Relaxed crystal structures

VMo2Cr (Pmna), relaxed in r2SCAN:
{"group": "Pmna", "cell": {"a": 8.454, "b": 2.604, "c": 5.262}, "sites": [["V", "2a", 0, 0, 0], ["Mo", "4g", 0.25, 0.2524, 0.25], ["Cr", "2c", 0.5, 0.5, 0]]}

VMo2Cr (Fm-3m), relaxed in r2SCAN:
{"group": "Fm-3m", "cell": {"a": 6.059}, "sites": [["V", "4a", 0, 0, 0], ["Cr", "4b", 0.5, 0.5, 0.5], ["Mo", "8c", 0.25, 0.25, 0.25]]}

VMo2Cr (F-43m), relaxed in r2SCAN:
{"group": "F-43m", "cell": {"a": 6.11}, "sites": [["Mo", "4a", 0, 0, 0], ["Mo", "4c", 0.25, 0.25, 0.25], ["V", "4b", 0.5, 0.5, 0.5], ["Cr", "4d", 0.75, 0.75, 0.75]]}

VMo2Cr (P4/nmm), relaxed in r2SCAN:
{"group": "P4/nmm", "origin": 2, "cell": {"a": 3.076, "c": 12.265}, "sites": [["Cr", "2c", 0.25, 0.25, 0.0591], ["V", "2c", 0.25, 0.25, 0.8185], ["Mo", "2c", 0.25, 0.25, 0.3053], ["Mo", "2c", 0.25, 0.25, 0.5658]]}

VMo2Cr (P4/nmm), relaxed in r2SCAN:
{"group": "P4/nmm", "origin": 2, "cell": {"a": 3.072, "c": 122.637}, "sites": [["Cr", "2c", 0.25, 0.25, 0.006], ["Cr", "2c", 0.25, 0.25, 0.9819], ["Cr", "2c", 0.25, 0.25, 0.0301], ["Cr", "2c", 0.25, 0.25, 0.9579], ["Cr", "2c", 0.25, 0.25, 0.0542], ["Cr", "2c", 0.25, 0.25, 0.9338], ["Cr", "2c", 0.25, 0.25, 0.0783], ["Cr", "2c", 0.25, 0.25, 0.9097], ["Cr", "2c", 0.25, 0.25, 0.1023], ["Cr", "2c", 0.25, 0.25, 0.8857], ["V", "2c", 0.25, 0.25, 0.1264], ["Mo", "2c", 0.25, 0.25, 0.8611], ["Mo", "2c", 0.25, 0.25, 0.1518], ["V", "2c", 0.25, 0.25, 0.8357], ["Mo", "2c", 0.25, 0.25, 0.1769], ["Mo", "2c", 0.25, 0.25, 0.8103], ["V", "2c", 0.25, 0.25, 0.2023], ["Mo", "2c", 0.25, 0.25, 0.7852], ["Mo", "2c", 0.25, 0.25, 0.2277], ["V", "2c", 0.25, 0.25, 0.7598], ["Mo", "2c", 0.25, 0.25, 0.2528], ["Mo", "2c", 0.25, 0.25, 0.7344], ["V", "2c", 0.25, 0.25, 0.2782], ["Mo", "2c", 0.25, 0.25, 0.7093], ["Mo", "2c", 0.25, 0.25, 0.3037], ["Mo", "2c", 0.25, 0.25, 0.6833], ["V", "2c", 0.25, 0.25, 0.3291], ["Mo", "2c", 0.25, 0.25, 0.6583], ["Mo", "2c", 0.25, 0.25, 0.3546], ["V", "2c", 0.25, 0.25, 0.6329], ["Mo", "2c", 0.25, 0.25, 0.3797], ["Mo", "2c", 0.25, 0.25, 0.6075], ["V", "2c", 0.25, 0.25, 0.4051], ["Mo", "2c", 0.25, 0.25, 0.5823], ["Mo", "2c", 0.25, 0.25, 0.4305], ["V", "2c", 0.25, 0.25, 0.5569], ["Mo", "2c", 0.25, 0.25, 0.4556], ["Mo", "2c", 0.25, 0.25, 0.5315], ["V", "2c", 0.25, 0.25, 0.481], ["Mo", "2c", 0.25, 0.25, 0.5064]]}

VMo2Cr (Cmme), relaxed in r2SCAN:
{"group": "Cmme", "cell": {"a": 9.199, "b": 4.331, "c": 52.164}, "sites": [["Cr", "4g", 0, 0.25, 0.0199], ["Cr", "8n", 0.3333, 0.25, 0.0199], ["Cr", "4g", 0, 0.25, 0.9404], ["Cr", "8n", 0.3334, 0.25, 0.9404], ["Cr", "4g", 0, 0.25, 0.0994], ["Cr", "8n", 0.3342, 0.25, 0.0992], ["V", "4g", 0, 0.25, 0.8591], ["Mo", "8n", 0.3336, 0.25, 0.8593], ["V", "4g", 0, 0.25, 0.183], ["Mo", "8n", 0.3344, 0.25, 0.1831], ["V", "4g", 0, 0.25, 0.7747], ["Mo", "8n", 0.3346, 0.25, 0.7746], ["V", "4g", 0, 0.25, 0.2675], ["Mo", "8n", 0.3345, 0.25, 0.2676], ["V", "4g", 0, 0.25, 0.6902], ["Mo", "8n", 0.3345, 0.25, 0.6901], ["V", "4g", 0, 0.25, 0.3521], ["Mo", "8n", 0.3345, 0.25, 0.3521], ["V", "4g", 0, 0.25, 0.6057], ["Mo", "8n", 0.3345, 0.25, 0.6056], ["V", "4g", 0, 0.25, 0.4366], ["Mo", "8n", 0.3345, 0.25, 0.4366], ["V", "4g", 0, 0.25, 0.5211], ["Mo", "8n", 0.3345, 0.25, 0.5211]]}

VMo2Cr (R-3m), relaxed in r2SCAN:
{"group": "R-3m", "cell": {"a": 4.297, "c": 21.519}, "sites": [["Mo", "6c", 0, 0, 0.0625], ["V", "6c", 0, 0, 0.1871], ["Cr", "6c", 0, 0, 0.3123], ["Mo", "6c", 0, 0, 0.4374]]}

VMo2Cr (P4/nmm), no spin, relaxed in r2SCAN:
{"group": "P4/nmm", "origin": 2, "cell": {"a": 3.037, "c": 121.099}, "sites": [["Cr", "2c", 0.25, 0.25, 0.0056], ["Cr", "2c", 0.25, 0.25, 0.9831], ["Cr", "2c", 0.25, 0.25, 0.0281], ["Cr", "2c", 0.25, 0.25, 0.9606], ["Cr", "2c", 0.25, 0.25, 0.0506], ["Cr", "2c", 0.25, 0.25, 0.9381], ["Cr", "2c", 0.25, 0.25, 0.0732], ["Cr", "2c", 0.25, 0.25, 0.9156], ["Cr", "2c", 0.25, 0.25, 0.0958], ["Cr", "2c", 0.25, 0.25, 0.893], ["V", "2c", 0.25, 0.25, 0.1187], ["Mo", "2c", 0.25, 0.25, 0.8685], ["Mo", "2c", 0.25, 0.25, 0.1446], ["V", "2c", 0.25, 0.25, 0.8426], ["Mo", "2c", 0.25, 0.25, 0.1702], ["Mo", "2c", 0.25, 0.25, 0.8167], ["V", "2c", 0.25, 0.25, 0.1961], ["Mo", "2c", 0.25, 0.25, 0.7911], ["Mo", "2c", 0.25, 0.25, 0.2221], ["V", "2c", 0.25, 0.25, 0.7651], ["Mo", "2c", 0.25, 0.25, 0.2476], ["Mo", "2c", 0.25, 0.25, 0.7392], ["V", "2c", 0.25, 0.25, 0.2736], ["Mo", "2c", 0.25, 0.25, 0.7137], ["Mo", "2c", 0.25, 0.25, 0.2996], ["Mo", "2c", 0.25, 0.25, 0.6871], ["V", "2c", 0.25, 0.25, 0.3256], ["Mo", "2c", 0.25, 0.25, 0.6615], ["Mo", "2c", 0.25, 0.25, 0.3516], ["V", "2c", 0.25, 0.25, 0.6356], ["Mo", "2c", 0.25, 0.25, 0.3772], ["Mo", "2c", 0.25, 0.25, 0.6096], ["V", "2c", 0.25, 0.25, 0.4031], ["Mo", "2c", 0.25, 0.25, 0.5841], ["Mo", "2c", 0.25, 0.25, 0.4291], ["V", "2c", 0.25, 0.25, 0.5581], ["Mo", "2c", 0.25, 0.25, 0.4547], ["Mo", "2c", 0.25, 0.25, 0.5322], ["V", "2c", 0.25, 0.25, 0.4806], ["Mo", "2c", 0.25, 0.25, 0.5066]]}

VMo2Cr (P-3m1), relaxed in r2SCAN:
{"group": "P-3m1", "cell": {"a": 4.306, "c": 21.218}, "sites": [["V", "1a", 0, 0, 0], ["V", "1b", 0, 0, 0.5], ["V", "2d", "1/3", "2/3", 0.1592], ["V", "2d", "1/3", "2/3", 0.6741], ["Mo", "2c", 0, 0, 0.2406], ["Mo", "2c", 0, 0, 0.3696], ["Mo", "2d", "1/3", "2/3", 0.2835], ["Mo", "2d", "1/3", "2/3", 0.4129], ["Mo", "2d", "1/3", "2/3", 0.5432], ["Mo", "2d", "1/3", "2/3", 0.9202], ["Cr", "2c", 0, 0, 0.1194], ["Cr", "2d", "1/3", "2/3", 0.04], ["Cr", "2d", "1/3", "2/3", 0.8005]]}
